Relaxed structures: amorphous Hf64Ta20Si16 oxide

A learned potential made each cell by melting and quenching, and DFT then relaxed it at 0 K.

A cell of the glass, with its volume free (Hf21O67Si5Ta6), relaxed in r2SCAN+rVV10:
99
Lattice="10.8874 0 0 0 10.8874 0 0 0 10.8874" pbc="T T T"
O 2.386 6.64 0.229
O 8.223 8.86 0.221
Hf 6.037 9.329 0.241
O 9.672 0.316 0.377
Hf 7.051 2.28 0.41
O 10.83 6.576 0.571
O 1.349 9.139 0.639
O 2.804 0.278 0.79
O 7.068 0.302 0.787
Hf 10.562 3.995 0.945
O 4.238 8.943 1.187
O 0.343 2.255 1.344
Hf 2.792 4.689 1.296
Hf 0.744 0.339 1.358
O 8.701 3.387 1.48
Hf 1.358 7.506 1.8
Hf 8.513 10.212 1.885
O 3.613 3.075 1.956
O 6.308 2.843 2.291
O 6.65 9.243 2.295
Hf 3.549 10.248 2.476
O 0.803 4.618 2.561
O 2.915 6.278 2.587
O 4.865 0.744 2.709
O 10.475 10.145 2.698
Si 4.797 2.354 2.785
O 1.873 0.411 3.128
O 8.251 0.908 3.344
O 2.17 8.7 3.315
Hf 8.05 3.074 3.399
O 0.053 6.932 3.417
O 8.588 8.164 3.5
O 7.365 4.875 3.94
O 5.392 6.732 3.869
Hf 6.627 8.471 4.08
O 4.622 2.804 4.283
Hf 3.371 7.307 4.283
Si 9.892 7.777 4.351
O 4.558 9.301 4.398
O 9.998 3.39 4.489
Hf 0.359 5.129 4.484
Hf 0.847 10.416 4.61
Si 6.254 5.645 4.797
O 7.152 2.406 5.086
O 2.143 5.756 5.058
O 10.573 8.909 5.21
O 10.11 0.674 5.276
O 7.314 9.77 5.31
O 9.663 6.492 5.442
Hf 8.084 0.649 5.453
O 7.12 6.829 5.635
O 5.296 4.792 5.742
O 2.362 9.589 5.718
O 1.488 1.39 5.808
Si 3.912 9.966 5.808
O 4.038 0.706 5.977
Ta 10.68 2.388 6.104
Hf 5.347 2.499 6.082
O 3.934 7.158 6.157
O 0.587 4.148 6.482
O 3.439 3.288 6.555
Si 8.441 6.544 6.628
Hf 3.463 5.377 6.776
O 6.619 0.803 6.932
O 9.068 2.265 7.068
O 4.818 9.421 7.067
O 8.416 5.105 7.272
Ta 2.638 1.686 7.449
O 6.275 3.351 7.73
O 8.508 7.759 7.654
O 0.618 2.039 8.009
O 4.58 1.645 8.186
Ta 5.503 10.773 8.17
O 2.595 10.871 8.278
O 4.714 5.439 8.358
O 2.167 5.831 8.445
O 9.539 10.71 8.377
Hf 8.051 3.581 8.492
Hf 0.931 4.073 8.747
O 2.734 3.057 8.906
O 10.608 5.718 8.932
O 6.912 9.949 9.093
Hf 8.8 8.999 9.172
Hf 4.915 3.516 9.341
O 2.649 8.273 9.345
O 10.737 8.478 9.296
Ta 10.058 1.162 9.547
O 8.173 1.752 9.609
O 10.11 3.269 9.725
Ta 0.822 6.979 9.745
Hf 4.054 6.69 9.779
O 4.544 10.318 9.884
O 0.924 0.389 10.08
O 6.934 4.02 10.08
Ta 2.577 10.073 10.064
O 5.693 7.625 10.162
O 5.225 2.141 10.693
O 1.388 4.294 10.751
O 4.24 4.908 10.811

A cell of the glass, with its volume free (Hf20O65Si5Ta6), relaxed in r2SCAN+rVV10:
96
Lattice="10.6586 0 0 0 10.6586 0 0 0 10.6586" pbc="T T T"
Hf 3.543 8.087 0.007
O 3.228 1.326 0.074
O 6.23 1.942 0.367
O 7.415 4.859 0.367
Hf 4.485 2.961 0.45
Si 6.523 6.304 0.548
O 8.596 1.24 0.636
O 0.963 5.012 0.588
O 2.314 9.587 0.593
O 4.895 6.411 0.697
Ta 1.059 3.335 1.231
O 9.686 3.585 1.248
O 4.898 9.855 1.202
O 9.614 6.601 1.331
Hf 6.853 10.619 1.327
Hf 7.696 3.037 1.478
Ta 3.273 0.175 1.636
O 2.966 3.861 1.677
O 2.987 7.275 1.752
O 5.477 4.02 1.921
O 6.986 6.991 1.921
O 4.426 1.621 2.333
Hf 3.829 5.569 2.443
O 1.643 1.2 2.455
O 8.12 9.574 2.564
Hf 8.704 7.462 2.779
O 7.085 1.537 2.857
O 10.493 8.691 2.895
Hf 1.625 7.857 3.067
O 0.779 3.417 3.2
O 1.846 5.821 3.2
O 2.99 9.484 3.193
O 7.688 3.802 3.411
O 9.946 1.355 3.689
Si 0.853 1.846 3.708
Hf 5.438 2.823 3.654
O 5.661 9.456 4.116
Hf 9.464 10.062 4.088
O 4.778 4.908 4.209
O 9.546 6.199 4.224
O 4.049 7.343 4.181
Si 4.127 9.012 4.301
Hf 0.617 5.089 4.645
Hf 8.4 2.444 4.674
O 3.972 2.315 4.886
O 8.554 8.426 4.852
O 1.36 7.494 5.039
O 1.477 1.725 5.175
O 6.943 6.625 5.155
O 10.007 3.563 5.311
O 7.998 0.242 5.401
O 6.438 2.348 5.368
O 0.391 9.923 5.354
O 2.247 4.256 5.453
Ta 5.217 6.277 5.562
O 3.465 9.749 5.572
Si 2.668 2.724 5.664
Hf 6.827 9.188 5.755
Hf 8.932 6.771 6.141
Si 0.957 8.646 6.136
O 5.119 8.013 6.433
O 0 5.613 6.552
O 8.393 2.508 6.754
O 10.401 8.006 7.043
O 5.712 10.516 7.011
Ta 6.768 1.524 7.132
O 5.42 5.222 7.138
O 2.847 2.659 7.299
O 8.208 5.246 7.297
O 7.791 8.243 7.33
O 2.097 8.543 7.326
Hf 9.841 3.822 7.428
Ta 3.884 9.474 7.463
O 2.72 5.805 7.666
O 5.881 2.837 8.054
Hf 3.798 4.33 8.136
O 0.048 1.959 8.192
O 3.029 0.237 8.281
Hf 1.002 6.667 8.302
O 7.891 0.85 8.556
Hf 6.93 4.638 8.793
O 0.275 4.782 8.873
Hf 1.99 1.758 9.024
O 4.508 8.555 8.955
Hf 8.426 8.441 9.211
O 8.637 3.59 9.251
O 9.769 6.975 9.367
O 9.877 9.999 9.454
Ta 9.464 1.114 9.599
O 2.81 3.453 9.701
O 5.103 4.455 9.731
O 7.013 6.747 9.673
O 2.038 7.245 9.833
O 7.369 9.389 10.545
O 0.583 1.925 10.603
Hf 9.731 5.246 10.553

A cell of the glass, with its volume free (Hf20O65Si5Ta6), relaxed in r2SCAN+rVV10:
96
Lattice="10.839 0 0 0 10.839 0 0 0 10.839" pbc="T T T"
Hf 6.39 1.308 0.276
O 6.766 3.294 0.33
O 8.538 5.013 0.421
O 3.113 4.614 0.598
O 5.79 5.896 0.845
O 10.758 0.154 0.855
O 7.022 9.301 1.024
Ta 3.32 2.896 1.121
O 2.483 7.344 1.107
O 8.223 1.102 1.336
O 1.62 2.185 1.341
Hf 8.72 3.167 1.255
O 10.396 8.3 1.269
Hf 8.996 9.8 1.302
Hf 1.498 9.248 1.351
Hf 9.867 6.258 1.526
Si 0.582 1.151 2.009
O 5.942 0.736 2.161
Si 6.391 6.339 2.326
O 8.011 6.598 2.33
O 9.979 4.349 2.427
Hf 5.556 9.594 2.647
O 0.669 6.091 2.662
Si 2.064 6.849 2.658
O 3.63 9.755 2.675
O 4.1 3.039 2.754
O 5.643 7.656 2.824
O 1.396 10.822 2.751
O 10.519 2.047 3.037
O 8.936 10.304 3.142
O 7.921 3.001 3.217
O 5.903 5.094 3.286
O 3.287 6.091 3.313
O 1.632 8.314 3.252
Hf 7.638 0.988 3.501
Si 0.019 3.628 3.593
O 1.62 3.735 3.911
Hf 3.938 4.494 4.219
O 6.547 10.231 4.267
Hf 2.423 9.868 4.388
Hf 7.098 4.172 4.694
O 6.034 2.128 4.787
O 10.356 3.932 5.131
O 3.964 -0.001 5.324
O 0.789 10.657 5.28
O 8.599 0.743 5.429
O 8.187 5.705 5.377
O 3.434 2.808 5.576
O 2.791 8.322 5.625
O 5.362 4.656 5.698
O 2.869 5.217 5.946
O 5.877 8.455 5.878
Hf 1.442 3.844 6.049
Ta 4.77 1.534 6.053
Hf 7.306 9.84 6.143
O 8.024 3.313 6.27
Ta 10.265 0.398 6.395
O 9.311 9.401 6.389
Ta 4.276 8.206 6.739
O 0.983 1.921 6.756
Hf 9.12 4.951 6.884
O 6.36 0.579 7.004
O 0.302 4.876 7.444
Hf 4.269 4.608 7.462
O 4.6 6.598 7.534
O 5.404 2.837 7.597
O 3.355 1.087 7.797
O 9.462 1.72 7.769
Hf 7.391 2.243 7.827
O 2.527 3.517 7.981
O 9.551 6.695 7.965
Si 1.998 1.97 8.061
O 7.417 9.031 8.077
O 4.078 9.404 8.131
O 10.717 10.435 8.094
Hf 9.514 8.733 8.328
O 7.808 4.313 8.559
Ta 0.578 6.253 8.949
O 2.473 6.12 9.1
O 0.49 8.093 9.099
O 1.301 1.429 9.383
O 5.101 4.997 9.409
Hf 3.706 10.821 9.484
Hf 9.991 0.991 9.64
O 7.809 1.403 9.601
O 7.445 6.935 9.832
Hf 6.558 8.773 9.922
O 9.024 9.865 10.012
O 5.641 10.648 9.95
Ta 6.96 5.139 10.126
O 4.807 8.032 10.299
O 0.015 5.796 10.615
Hf 3.853 6.334 10.565
O 4.278 1.775 10.744
O 2.503 9.991 10.731
O 10.049 2.583 10.8

A cell of the glass, with its volume free (Hf20O70Si5Ta8), relaxed in r2SCAN+rVV10:
103
Lattice="10.9769 0 0 0 10.9769 0 0 0 10.9769" pbc="T T T"
Ta 8.89 1.463 0.003
O 10.409 8.495 0.002
O 7.118 0.877 0.234
Si 1.02 2.867 0.528
O 1.501 0.037 0.88
O 8.007 3.044 0.95
O 3.96 6.107 0.878
O 7.961 7.047 0.869
O 9.486 10.794 0.93
O 10.634 2.049 0.956
O 4.84 0.453 1.306
O 4.547 3.687 1.399
Hf 6.043 2.202 1.48
Hf 8.555 4.99 1.461
O 3.216 8.472 1.51
Hf 8.934 8.75 1.489
O 10.419 6.376 1.551
O 7.001 9.665 1.727
O 2 2.907 1.817
Hf 3.178 10.405 1.909
Hf 10.863 0.247 2.389
O 6.871 5.047 2.562
O 10.823 9.053 2.583
Hf 3.58 6.849 2.713
O 7.19 1.274 2.809
O 9.668 4.28 2.962
Si 7.301 10.694 2.968
Ta 3.403 3.35 3.106
O 8.682 7.32 3.232
O 1.747 0.195 3.332
O 1.739 6.872 3.269
O 4.782 2.192 3.37
O 8.834 10.248 3.395
O 10.182 1.669 3.567
Hf 10.857 7.327 3.563
O 5.235 7.612 3.633
O 3.893 5.054 3.654
Hf 6.911 6.571 3.744
O 3.766 9.829 3.822
Si 9.625 3.107 4.085
O 6.523 10.135 4.266
O 2.305 2.871 4.629
O 8.132 3.106 4.732
Ta 2.366 10.59 5.115
O 9.914 8.557 5.232
O 10.647 3.54 5.299
Hf 5.098 9.153 5.363
O 7.135 7.895 5.507
O 1.692 8.954 5.492
Hf 8.277 9.816 5.477
O 6.784 5.512 5.595
O 0.426 6.641 5.642
O 1.107 0.783 6.067
Ta 1.151 2.645 6.111
O 8.406 0.634 6.204
Hf 6.96 3.426 6.24
O 3.875 10.599 6.181
O 4.108 7.494 6.265
Si 10.283 7.515 6.433
Si 7.438 6.702 6.575
O 6.362 9.878 6.74
O 9.021 6.538 6.753
Hf 2.036 7.643 7.041
O 5.156 4.028 7.194
O 6.356 1.872 7.33
O 2.524 3.058 7.326
Hf 4.582 5.898 7.475
O 8.676 9.363 7.493
O 8.133 4.221 7.578
O 2.546 5.729 7.552
O 0.092 8.169 7.703
O 0.122 3.325 7.838
Hf 7.377 0.16 7.888
O 6.56 6.749 7.925
Hf 4.76 2.204 8.603
O 2.812 8.439 8.616
O 3.254 0.897 8.659
Ta 9.616 4.282 8.715
Hf 1.736 4.261 8.814
O 0.105 5.615 8.775
O 0.579 10.405 9.145
O 5.74 0.297 9.17
Hf 9.75 9.355 9.166
O 8.906 0.318 9.332
O 9.166 7.255 9.336
O 4.388 6.224 9.405
O 3.604 3.848 9.496
O 9.285 2.7 9.573
Ta 2.067 0.172 9.899
Hf 7.218 7.241 9.99
O 1.625 2.068 10.201
O 5.629 2.83 10.322
O 7.799 9.226 10.271
Hf 3.433 7.838 10.447
O 9.33 5.059 10.5
O 1.607 6.913 10.525
O 5.485 8.257 10.505
O 6.587 5.324 10.576
Ta 10.748 6.598 10.626
O 3.541 10.031 10.645
Ta 4.837 4.709 10.747
O 0.868 4.312 10.784
Hf 5.872 10.222 10.853

A cell of the glass, with its volume free (Hf21O67Si5Ta6), relaxed in r2SCAN+rVV10:
99
Lattice="10.7305 0 0 0 10.7305 0 0 0 10.7305" pbc="T T T"
O 1.437 4.716 0.05
O 5.412 5.34 0.063
Ta 5.042 3.434 0.157
O 8.145 5.49 0.249
Hf 3.781 0.186 0.44
O 8.928 8.407 0.488
Hf 10.178 5.025 0.668
Hf 4.788 7.324 0.665
O 0.323 6.832 0.77
O 10.259 10.562 0.763
O 2.845 6.783 1.012
O 3.403 3.249 1.167
Hf 9.914 1.638 1.354
O 4.406 9.105 1.421
Si 9.913 9.186 1.548
O 8.015 1.514 1.668
O 6.139 3.474 1.833
Hf 7.261 5.193 1.986
O 1.01 2.22 2.098
O 2.553 0.03 2.175
O 4.989 0.557 2.34
O 9.083 4.212 2.296
O 0.554 8.671 2.305
O 5.675 6.512 2.361
O 0.622 5.164 2.453
Ta 1.481 7.008 2.524
Hf 2.159 3.775 2.814
O 8.923 9.329 2.848
Hf 6.545 1.601 2.933
O 3.085 5.459 3.287
O 8.351 6.463 3.284
O 3.031 7.933 3.32
O 10.162 0.744 3.364
Ta 3.926 9.8 3.374
Ta 1.436 0.873 3.699
O 2.955 2.273 3.965
Si 9.005 10.434 4.03
O 7.498 0.309 4.194
Hf 9.911 4.988 4.222
Hf 4.511 6.563 4.224
O 0.561 3.539 4.329
O 5.141 8.58 4.308
O 0.72 6.702 4.384
O 6.15 2.729 4.52
O 2.39 10.105 4.461
Si 7.758 7.012 4.715
O 8.347 4.06 4.941
O 4.803 0.266 4.966
O 6.438 6.075 5.01
O 7.537 8.517 5.135
O 1.138 1.199 5.491
Hf 4.41 2.214 5.511
O 4.659 4.311 5.513
O 9.591 10.144 5.485
O 8.952 6.515 5.696
Hf 6.166 9.742 5.846
O 2.197 4.717 5.907
Hf 6.705 4.151 6.037
O 3.666 6.752 6.01
Hf 1.718 6.615 6.195
Hf 1.072 3.021 6.283
O 10.592 4.972 6.554
O 9.857 2.285 6.829
O 3.08 2.668 6.939
O 7.205 0.204 7.116
O 5.842 2.484 7.134
Hf 9.384 0.293 7.241
O 0.185 7.729 7.293
Hf 3.709 4.673 7.354
O 5.167 8.868 7.352
Ta 9.578 6.291 7.549
O 2.504 8.703 7.481
O 8.167 4.616 7.744
O 5.625 5.311 7.693
O 0.511 10.491 7.827
O 2.177 5.867 8.135
Si 0.997 9.017 8.128
O 0.905 3.153 8.369
O 8.031 7.091 8.408
Si 3.922 8.739 8.39
O 9.034 9.404 8.439
Hf 9.612 3.311 8.546
Hf 6.605 1.414 8.785
O 8.576 1.608 8.889
O 10.162 5.454 9.197
Hf 6.826 5.565 9.237
O 3.757 3.752 9.325
O 3.797 7.443 9.443
O 3.955 9.981 9.413
O 6.638 3.424 9.636
O 1.048 8.444 9.619
Ta 7.857 8.783 9.711
O 6.877 10.332 9.84
Hf 2.001 2.975 10.01
Hf 1.823 6.634 9.991
O 6.371 7.54 10.121
O 2.223 1.11 10.426
O 5.161 1.546 10.404
O 10.177 3.04 10.589

A cell of the glass, with its volume free (Hf20O67Si6Ta6), relaxed in r2SCAN+rVV10:
99
Lattice="10.816 0 0 0 10.816 0 0 0 10.816" pbc="T T T"
Ta 5.508 7.168 0.125
O 3.124 2.039 0.239
Hf 2.209 0.183 0.298
O 8.132 4.489 0.43
O 1.923 9.026 0.501
O 6.602 8.543 0.704
O 1.348 4.171 0.762
O 8.901 9.867 0.762
Ta 10.216 4.204 0.867
Si 8.265 8.415 0.9
O 0.211 0.671 1.15
O 3.639 7.046 1.166
O 7.354 2.063 1.338
O 3.882 4.361 1.545
O 5.884 5.985 1.528
Hf 6.019 3.936 1.891
O 10.144 5.804 1.919
Si 2.37 4.02 2.03
O 2.343 0.276 2.403
O 10.405 3.124 2.408
O 8.423 7.738 2.376
O 5.277 2.165 2.551
O 2.191 2.667 2.905
Hf 0.549 1.207 2.979
Hf 3.936 6.261 3.101
Hf 7.162 1.188 3.219
O 2.137 5.193 3.165
O 7.642 3.761 3.313
Hf 3.738 1.319 3.428
O 7.257 10.076 3.416
O 4.669 10.372 3.483
O 9.143 1.33 3.571
Ta 9.812 6.666 3.629
O 5.249 4.787 3.707
O 2.888 8.175 3.669
O 5.344 7.831 3.778
Hf 7.315 8.305 4.153
Si 4.202 9.007 4.15
O 0.313 10.507 4.224
Hf 9.44 3.166 4.295
O 10.29 4.975 4.362
O 8.073 6.259 4.391
O 9.41 8.494 4.451
O 0.687 6.997 4.635
O 6.486 2.042 4.879
O 0.472 2.701 5.03
Hf 6.708 4.532 5.063
O 3.325 6.202 5.139
Si 10.133 9.743 5.213
Hf 1.351 5.071 5.311
O 3.714 1.52 5.355
O 3.868 9.149 5.744
Hf 2.14 7.997 5.827
O 8.426 3.72 6.031
O 6.068 6.16 6.084
O 9.039 10.57 6.054
O 7.182 8.709 6.182
O 2.684 3.911 6.331
O 0.315 8.973 6.276
Hf 5.277 1.798 6.506
O 5.447 3.874 6.552
O 1.456 0.665 6.94
Hf 4.12 5.437 6.89
Hf 1.098 2.582 7.037
O 0.302 4.596 7.075
O 2.01 6.37 7.081
O 5.576 10.76 7.248
O 7.414 1.67 7.254
Si 8.535 2.841 7.416
Ta 6.657 7.394 7.493
O 4.678 7.359 7.618
Hf 7.717 10.469 7.608
O 9.98 2.21 7.671
O 8.342 6.552 7.737
O 2.347 8.896 7.771
Hf 0.748 10.068 7.981
Hf 4.297 9.437 8.207
O 4.442 2.181 8.394
O 6.545 8.959 8.642
O 9.516 10.066 8.641
O 7.992 3.755 8.687
Hf 1.392 5.226 8.739
O 1.865 3.221 8.903
O 3.62 4.986 8.904
Hf 8.5 5.757 9.538
O 6.399 6.314 9.503
O 0.806 0.359 9.648
O 7.743 0.918 9.633
O 3.538 10.561 9.606
Ta 3.797 3.169 9.734
O 10.392 5.053 9.831
O 4.087 8.089 9.948
O 1.73 6.742 10.011
Hf 9.719 0.404 10.398
Ta 7.556 2.633 10.381
O 5.7 3.401 10.57
O 8.78 7.38 10.596
O 9.55 2.498 10.671
Si 2.674 7.737 10.805
